Relaxed structures: I4/mmm In(101) on P63mc Ru7B3(10-10)

11 cells of In(101) on 3 of Ru7B3(10-10), with [31-3] along [1-213]; the film is strained by +2.8% and −2.5% in the plane and +0.1% along its normal. The learned potential PET-MAD placed the film on the substrate, for up to three pairs of terminations. DFT then relaxed up to 6 Å on each side of the interface, with the rest of the substrate held and the rest of the film rigid, and the same atoms of each slab alone.

The interface (B36In55Ru84), relaxed in r2SCAN+rVV10:
175
Lattice="4.6995 7.4536 0 -9.3991 7.4536 0 0 0 38.4" pbc="T T F"
Ru -0.206 3.723 7.187
Ru -4.905 11.177 7.187
Ru -0.206 11.177 7.187
Ru -1.56 1.412 7.416
B 1.051 2.009 7.446
B -3.657 5.44 7.441
B 1.043 5.44 7.441
Ru -6.264 6.035 7.412
Ru -1.564 6.035 7.412
Ru 3.136 6.035 7.412
Ru -6.259 8.865 7.416
Ru -1.56 8.865 7.416
B -3.649 9.462 7.446
B 1.051 9.462 7.446
B -3.657 12.893 7.441
Ru -8.523 7.452 8.058
Ru -3.824 7.452 8.058
Ru 0.876 7.452 8.058
Ru -2.505 3.724 8.334
Ru 2.194 3.724 8.334
Ru -2.505 11.177 8.334
B -5.853 7.448 8.838
B -1.153 7.448 8.838
B 3.547 7.448 8.838
Ru -0.043 2.343 9.353
Ru -4.743 5.108 9.351
Ru -0.043 5.108 9.351
Ru -4.742 9.796 9.353
Ru -0.043 9.796 9.353
Ru -4.743 12.562 9.351
Ru -7.107 6.022 9.909
Ru -2.407 6.022 9.909
Ru 2.293 6.022 9.909
Ru -7.104 8.882 9.907
Ru -2.405 8.882 9.907
Ru 2.295 8.882 9.907
B -3.38 3.728 10.31
B 1.32 3.729 10.31
B -3.38 11.182 10.31
Ru -9.395 7.453 10.656
Ru -4.695 7.453 10.656
Ru 0.004 7.453 10.656
Ru -1.535 3.726 11.296
Ru -6.234 11.18 11.296
Ru -1.535 11.18 11.296
B -1.106 1.61 11.584
B -5.805 5.843 11.583
B -1.105 5.843 11.583
B 3.594 5.843 11.583
B -5.805 9.064 11.584
B -1.106 9.064 11.584
Ru 0.83 2.366 12.018
Ru -3.87 5.087 12.018
Ru 0.83 5.087 12.018
Ru -3.87 9.82 12.018
Ru 0.83 9.82 12.018
Ru -3.87 12.541 12.018
Ru -7.044 7.454 12.248
Ru -2.345 7.454 12.248
Ru 2.355 7.454 12.248
Ru -9.394 7.454 13.359
Ru -4.694 7.454 13.359
Ru 0.005 7.454 13.359
Ru -1.511 2.375 13.596
Ru -6.213 5.083 13.604
Ru -1.497 5.082 13.599
Ru 3.177 5.077 13.61
Ru -6.202 9.829 13.609
Ru -1.515 9.831 13.608
B 1.237 5.847 14.027
B -3.432 5.863 14.024
B -8.133 9.047 14.018
B -3.455 9.062 14.027
B 1.259 9.056 14.027
B -3.444 13.305 14.025
Ru -3.849 3.733 14.323
Ru 0.864 3.721 14.324
Ru -3.854 11.18 14.338
Ru 2.328 7.437 14.963
Ru -7.048 7.452 14.961
Ru -2.35 7.473 14.957
B -0.984 3.723 15.274
B -5.712 11.187 15.324
B -1.007 11.194 15.296
Ru -0.033 1.389 15.7
Ru -0.027 6.041 15.744
Ru -4.727 6.066 15.725
Ru -4.727 8.876 15.733
Ru -0.029 8.881 15.717
Ru -4.744 13.49 15.71
Ru -2.364 2.37 16.267
Ru -2.384 5.085 16.256
Ru 2.325 5.09 16.323
Ru -7.081 9.796 16.299
Ru -2.376 9.827 16.295
Ru -2.365 12.56 16.306
B -8.204 7.406 16.846
B -3.491 7.482 16.849
B 1.158 7.44 16.88
Ru -0.064 3.688 17.191
Ru -4.81 11.176 17.246
Ru -0.093 11.224 17.211
Ru 3.217 7.439 17.543
Ru -6.168 7.463 17.577
Ru -1.451 7.502 17.587
B -1.11 5.386 17.926
B -1.194 9.576 18.049
B -1.335 2.036 18.15
B -5.925 5.404 18.118
B -5.933 9.53 18.092
B -5.997 12.822 18.164
Ru 0.716 1.384 18.29
Ru -3.893 6.053 18.303
Ru -3.908 8.882 18.341
Ru 0.836 8.942 18.273
Ru -3.972 13.465 18.318
Ru 0.793 6.072 18.41
Ru -2.433 3.79 18.539
Ru 2.217 3.677 18.714
Ru -2.41 11.205 18.691
In -4.721 11.059 20.136
In -0.286 3.214 20.183
In -4.548 3.84 20.182
In -1.65 6.007 20.213
In 4.142 7.405 20.281
In -7.003 8.879 20.433
In -1.952 9.056 20.407
In -7.091 5.756 20.573
In -4.499 7.354 20.575
In 0.973 7.873 20.66
In 2.054 5.18 20.877
In -0.855 2.747 23.125
In -3.865 4.111 23.158
In -1.294 6.11 23.213
In -4.66 10.902 23.188
In 4.278 6.861 23.251
In -1.691 9.507 23.343
In -7.26 8.903 23.387
In -6.817 5.473 23.456
In -4.217 7.499 23.458
In 1.309 8.285 23.484
In 1.649 4.778 23.615
In 0.231 1.243 26
In -2.76 2.598 26
In -0.197 4.631 26
In -3.187 5.986 26
In 2.367 6.664 26
In -6.178 7.341 26
In -0.624 8.019 26
In -3.614 9.374 26
In -6.605 10.729 26
In -1.051 11.407 26
In -4.042 12.762 26
In 0.93 3.036 28.632
In -2.06 4.391 28.632
In -5.051 5.747 28.632
In 0.503 6.424 28.632
In -8.041 7.102 28.632
In -2.487 7.779 28.632
In 3.067 8.457 28.632
In -5.478 9.135 28.632
In 0.076 9.812 28.632
In -2.914 11.168 28.632
In -5.905 12.523 28.632
In -0.947 2.783 31.338
In -3.937 4.138 31.338
In 1.617 4.816 31.338
In -6.928 5.493 31.338
In -1.374 6.171 31.338
In 4.18 6.848 31.338
In -4.365 7.526 31.338
In 1.189 8.204 31.338
In -7.355 8.881 31.338
In -1.801 9.559 31.338
In -4.792 10.914 31.338

The strained slab of I4/mmm In(101) alone (In55), relaxed in r2SCAN+rVV10:
55
Lattice="4.6995 7.4536 0 -9.3991 7.4536 0 0 0 24" pbc="T T F"
In 1.106 3.018 6.683
In -1.886 4.367 6.682
In -4.878 5.72 6.675
In 0.678 6.401 6.677
In -7.863 7.084 6.703
In -2.314 7.755 6.683
In 3.244 8.435 6.679
In -5.305 9.11 6.678
In 0.255 9.787 6.675
In -2.741 11.141 6.671
In -5.726 12.501 6.684
In -0.819 2.767 9.373
In -3.806 4.123 9.374
In 1.745 4.806 9.374
In -6.798 5.47 9.368
In -1.243 6.157 9.374
In 4.307 6.833 9.383
In -4.238 7.509 9.373
In 1.317 8.191 9.371
In -7.225 8.871 9.382
In -1.673 9.546 9.376
In -4.663 10.898 9.374
In 0.302 1.228 11.99
In -2.689 2.583 11.99
In -0.126 4.616 11.99
In -3.116 5.971 11.99
In 2.438 6.649 11.99
In -6.107 7.327 11.99
In -0.553 8.004 11.99
In -3.543 9.359 11.99
In -6.534 10.715 11.99
In -0.98 11.392 11.99
In -3.971 12.748 11.99
In 1.002 3.021 14.623
In -1.989 4.377 14.623
In -4.98 5.732 14.623
In 0.574 6.409 14.623
In -7.97 7.087 14.623
In -2.416 7.765 14.623
In 3.138 8.442 14.623
In -5.407 9.12 14.623
In 0.147 9.797 14.623
In -2.844 11.153 14.623
In -5.834 12.508 14.623
In -0.876 2.768 17.329
In -3.866 4.123 17.329
In 1.688 4.801 17.329
In -6.857 5.478 17.329
In -1.303 6.156 17.329
In 4.251 6.834 17.329
In -4.294 7.511 17.329
In 1.26 8.189 17.329
In -7.284 8.866 17.329
In -1.73 9.544 17.329
In -4.721 10.899 17.329

The interface (B36In55Ru84), relaxed in r2SCAN+rVV10:
175
Lattice="4.6995 7.4536 0 -9.3991 7.4536 0 0 0 38.4" pbc="T T F"
Ru -1.518 1.348 7.1
Ru -6.221 6.097 7.099
Ru -1.521 6.097 7.099
Ru 3.178 6.097 7.099
Ru -6.218 8.801 7.1
Ru -1.518 8.801 7.1
B 1.238 2.057 7.393
B -3.464 5.39 7.386
B 1.236 5.39 7.386
B -3.461 9.511 7.393
B 1.238 9.511 7.393
B -3.464 12.844 7.386
Ru -8.485 7.45 7.694
Ru -3.786 7.45 7.694
Ru 0.914 7.45 7.694
Ru -2.415 3.725 8.208
Ru 2.284 3.725 8.208
Ru -2.415 11.179 8.208
B -5.793 7.449 8.551
B -1.093 7.449 8.551
B 3.606 7.449 8.551
Ru -0.052 2.34 9.017
Ru -4.752 5.108 9.016
Ru -0.052 5.108 9.016
Ru -4.752 9.794 9.017
Ru -0.052 9.794 9.017
Ru -4.752 12.562 9.016
Ru -7.084 6.034 9.58
Ru -2.384 6.034 9.58
Ru 2.315 6.034 9.58
Ru -7.082 8.869 9.579
Ru -2.382 8.869 9.579
Ru 2.317 8.869 9.579
B -3.454 3.726 10.042
B 1.246 3.726 10.042
B -3.454 11.18 10.042
Ru -9.379 7.453 10.374
Ru -4.679 7.453 10.374
Ru 0.02 7.453 10.374
Ru -1.513 3.725 10.934
Ru -6.213 11.179 10.934
Ru -1.513 11.179 10.934
B -1.1 1.609 11.285
B -5.8 5.843 11.284
B -1.101 5.843 11.284
B 3.599 5.843 11.284
B -5.8 9.062 11.285
B -1.1 9.062 11.285
Ru 0.839 2.356 11.705
Ru -3.859 5.098 11.703
Ru 0.84 5.098 11.703
Ru -3.86 9.81 11.705
Ru 0.839 9.81 11.705
Ru -3.859 12.551 11.703
Ru -7.044 7.454 11.938
Ru -2.345 7.454 11.938
Ru 2.355 7.454 11.938
Ru -9.394 7.454 13.049
Ru -4.694 7.454 13.049
Ru 0.005 7.454 13.049
Ru -1.52 2.366 13.279
Ru -6.219 5.087 13.279
Ru -1.52 5.087 13.279
Ru 3.18 5.087 13.279
Ru -6.219 9.82 13.279
Ru -1.52 9.82 13.279
B -3.455 5.854 13.72
B 1.252 5.853 13.715
B -8.157 9.048 13.737
B -3.457 9.058 13.726
B 1.25 9.056 13.711
B -3.454 13.314 13.74
Ru -3.856 3.734 14.035
Ru 0.848 3.715 14.034
Ru -3.86 11.183 14.045
Ru 2.35 7.46 14.64
Ru -7.058 7.468 14.687
Ru -2.366 7.455 14.655
B -1.079 3.735 14.92
B -5.799 11.165 14.922
B -1.121 11.184 14.898
Ru -4.727 6.04 15.437
Ru -0.041 6.057 15.409
Ru -0.041 8.848 15.402
Ru -4.736 8.861 15.433
Ru -0.025 1.413 15.466
Ru -4.732 13.526 15.461
Ru -2.412 2.35 15.944
Ru 2.291 5.119 15.937
Ru -2.367 5.099 15.978
Ru -7.07 9.806 16.019
Ru -2.383 9.801 15.983
Ru -2.383 12.567 15.979
B 1.161 7.47 16.536
B -3.554 7.435 16.558
B -8.225 7.485 16.628
Ru -0.059 11.153 16.74
Ru -0.035 3.79 16.808
Ru -4.768 11.151 16.814
Ru -1.501 7.448 17.237
Ru -6.176 7.486 17.295
Ru 3.143 7.482 17.336
B -1.044 2.111 17.606
B -5.764 12.846 17.586
B -5.822 5.353 17.7
B -1.224 5.372 17.927
B -1.234 9.54 17.897
B -5.885 9.581 17.98
Ru -3.834 5.978 18.106
Ru 0.788 6.031 18.063
Ru -3.856 8.922 18.063
Ru 0.759 8.908 18.072
Ru -3.843 13.455 18.129
Ru 0.86 1.501 18.17
Ru -2.536 3.664 18.16
Ru 2.187 3.826 18.19
Ru -2.568 11.201 18.201
Ru -0.249 11.167 19.311
Ru -0.264 3.836 19.439
Ru -4.868 11.085 19.488
In -1.695 1.492 19.923
In 3.052 5.994 19.885
In -2.201 7.538 19.868
In -5.897 6.195 20.039
In -8.457 7.399 20.51
In -7.421 10.194 20.63
In -2.793 4.708 20.673
In 0.28 6.093 20.841
In -4.753 8.73 20.774
In 0.199 9.097 20.943
In -2.456 10.955 20.959
In -5.02 11.866 22.27
In -0.48 3.369 22.428
In -6.731 5.825 23.312
In 4.599 7.452 23.334
In 1.859 8.843 23.379
In -3.771 4.566 23.453
In 1.832 5.476 23.471
In -1.247 6.636 23.451
In -4.17 7.874 23.494
In -7.002 9.444 23.524
In -1.526 9.806 23.561
In 0.502 1.487 26.07
In -2.489 2.842 26.07
In 0.075 4.875 26.07
In -2.916 6.23 26.07
In 2.638 6.907 26.07
In -5.906 7.585 26.07
In -0.352 8.263 26.07
In -3.343 9.618 26.07
In -6.334 10.973 26.07
In -0.78 11.651 26.07
In -3.77 13.006 26.07
In -1.361 1.247 28.702
In 1.202 3.28 28.702
In -1.789 4.635 28.702
In -4.779 5.99 28.702
In 0.775 6.668 28.702
In -7.77 7.345 28.702
In -2.216 8.023 28.702
In -5.206 9.378 28.702
In 0.348 10.056 28.702
In -2.643 11.411 28.702
In -5.634 12.766 28.702
In -0.675 3.026 31.408
In -3.666 4.381 31.408
In 1.888 5.059 31.408
In -6.657 5.737 31.408
In -1.102 6.414 31.408
In 4.451 7.092 31.408
In -4.093 7.769 31.408
In 1.461 8.447 31.408
In -7.084 9.125 31.408
In -1.53 9.802 31.408
In -4.52 11.158 31.408

The interface (B36In55Ru84), relaxed in r2SCAN+rVV10:
175
Lattice="4.6995 7.4536 0 -9.3991 7.4536 0 0 0 38.4" pbc="T T F"
Ru -2.777 3.712 6.844
Ru 1.922 3.712 6.844
Ru -2.777 11.166 6.844
Ru -0.363 3.729 7.568
Ru -5.063 11.182 7.568
Ru -0.363 11.182 7.568
Ru -1.617 1.491 7.977
B 1.013 2.025 7.983
B -3.686 5.42 7.982
B 1.014 5.42 7.982
Ru -6.323 5.961 7.975
Ru -1.623 5.961 7.975
Ru 3.076 5.961 7.975
Ru -6.316 8.945 7.977
Ru -1.617 8.945 7.977
B -3.686 9.479 7.983
B 1.013 9.479 7.983
B -3.686 12.874 7.982
Ru -8.567 7.453 8.665
Ru -3.867 7.453 8.665
Ru 0.832 7.453 8.665
Ru -2.37 3.727 9.304
Ru 2.33 3.727 9.304
Ru -2.37 11.181 9.304
B -5.876 7.449 9.422
B -1.176 7.449 9.422
B 3.523 7.449 9.422
Ru 0.001 2.327 9.909
Ru -4.699 5.122 9.908
Ru 0.001 5.122 9.908
Ru -4.699 9.781 9.909
Ru 0.001 9.781 9.909
Ru -4.699 12.576 9.908
Ru -7.073 6.054 10.527
Ru -2.373 6.054 10.527
Ru 2.326 6.054 10.527
Ru -7.071 8.85 10.524
Ru -2.371 8.85 10.524
Ru 2.329 8.85 10.524
B -3.499 3.728 11.058
B 1.201 3.728 11.058
B -3.499 11.181 11.058
Ru -9.37 7.454 11.262
Ru -4.671 7.454 11.262
Ru 0.029 7.454 11.262
Ru -1.477 3.726 11.89
Ru -6.177 11.179 11.89
Ru -1.477 11.179 11.89
B -1.105 1.607 12.221
B -5.805 5.847 12.221
B -1.105 5.847 12.221
B 3.594 5.847 12.221
B -5.805 9.06 12.221
B -1.105 9.06 12.221
Ru 0.83 2.366 12.659
Ru -3.87 5.087 12.659
Ru 0.83 5.087 12.659
Ru -3.87 9.82 12.659
Ru 0.83 9.82 12.659
Ru -3.87 12.541 12.659
Ru -7.044 7.454 12.889
Ru -2.345 7.454 12.889
Ru 2.355 7.454 12.889
Ru 0.003 0.004 13.979
Ru -4.697 7.448 13.995
Ru -0.001 7.452 13.976
Ru -1.538 2.378 14.226
Ru -6.202 5.088 14.246
Ru -1.522 5.105 14.244
Ru 3.174 5.075 14.203
Ru -6.21 9.805 14.222
Ru -1.516 9.806 14.247
B 1.247 5.852 14.647
B -8.146 9.05 14.649
B -3.443 13.312 14.648
B -3.472 5.838 14.686
B -3.456 9.049 14.673
B 1.229 9.059 14.666
Ru -3.858 3.726 15.03
Ru 0.823 3.728 14.988
Ru -3.845 11.173 15.018
Ru -2.358 7.442 15.619
Ru -7.043 7.457 15.595
Ru 2.333 7.454 15.605
B -1.102 3.745 15.922
B -5.833 11.173 15.85
B -1.144 11.169 15.905
Ru -0.016 1.383 16.344
Ru -4.726 13.519 16.34
Ru -4.703 6.094 16.417
Ru -0.002 6.055 16.405
Ru -4.712 8.825 16.391
Ru 0.003 8.808 16.404
Ru 2.333 5.109 16.843
Ru -2.353 2.331 16.898
Ru -7.109 9.792 16.888
Ru -2.376 9.767 16.948
Ru -2.396 12.585 16.932
Ru -2.36 5.128 16.978
B -8.232 7.415 17.501
B 1.216 7.406 17.538
B -3.465 7.464 17.574
Ru -4.681 3.724 17.707
Ru -0.017 3.666 17.749
Ru -4.753 11.223 17.651
Ru 3.259 7.466 18.143
Ru -6.265 7.449 18.283
Ru -1.521 7.425 18.326
B -5.667 5.398 18.416
B -0.769 5.474 18.376
B -0.875 9.434 18.38
B -5.741 9.549 18.379
B -6.008 12.78 18.591
B -1.242 2.061 18.685
Ru 0.784 1.439 18.951
Ru -4.011 13.462 19.017
Ru 1.172 5.922 19.135
Ru -3.918 6.097 19.138
Ru -3.972 8.855 19.082
Ru 0.993 8.865 19.056
In -2.713 11.144 19.57
In -2.747 3.763 19.8
In 0.547 3.61 20.553
In -6.343 9.214 20.733
In -6.351 6.098 20.796
In -1.223 6.118 20.783
In -1.047 9.144 20.918
In -5.987 12.316 20.913
In -9.153 7.59 21.214
In 1.887 7.628 21.231
In -3.777 7.577 21.486
In -1.747 11.188 23.147
In -0.952 4.189 23.266
In -6.847 7.152 23.626
In -1.248 7.524 23.629
In 1.112 9.748 23.579
In -7.304 10.381 23.557
In -4.626 12.526 23.64
In -3.873 5.492 23.698
In -0.687 1.057 23.78
In 1.67 6.097 23.769
In -4.267 9.349 23.802
In -1.767 2.748 26.358
In -4.758 4.103 26.358
In 0.796 4.781 26.358
In -2.195 6.136 26.358
In 3.359 6.814 26.358
In -5.185 7.491 26.358
In 0.369 8.169 26.358
In -8.176 8.847 26.358
In -2.622 9.524 26.358
In -5.612 10.879 26.358
In -3.049 12.912 26.358
In 0.096 2.988 28.99
In -2.894 4.343 28.99
In 2.659 5.021 28.99
In -5.885 5.698 28.99
In -0.331 6.376 28.99
In -8.876 7.053 28.99
In -3.322 7.731 28.99
In 2.232 8.409 28.99
In -6.312 9.086 28.99
In -0.758 9.764 28.99
In -3.749 11.119 28.99
In -0.59 1.208 31.696
In 1.973 3.241 31.696
In -1.017 4.596 31.696
In -4.008 5.952 31.696
In 1.546 6.629 31.696
In -6.998 7.307 31.696
In -1.444 7.984 31.696
In -4.435 9.34 31.696
In 1.119 10.017 31.696
In -1.872 11.372 31.696
In -4.862 12.728 31.696
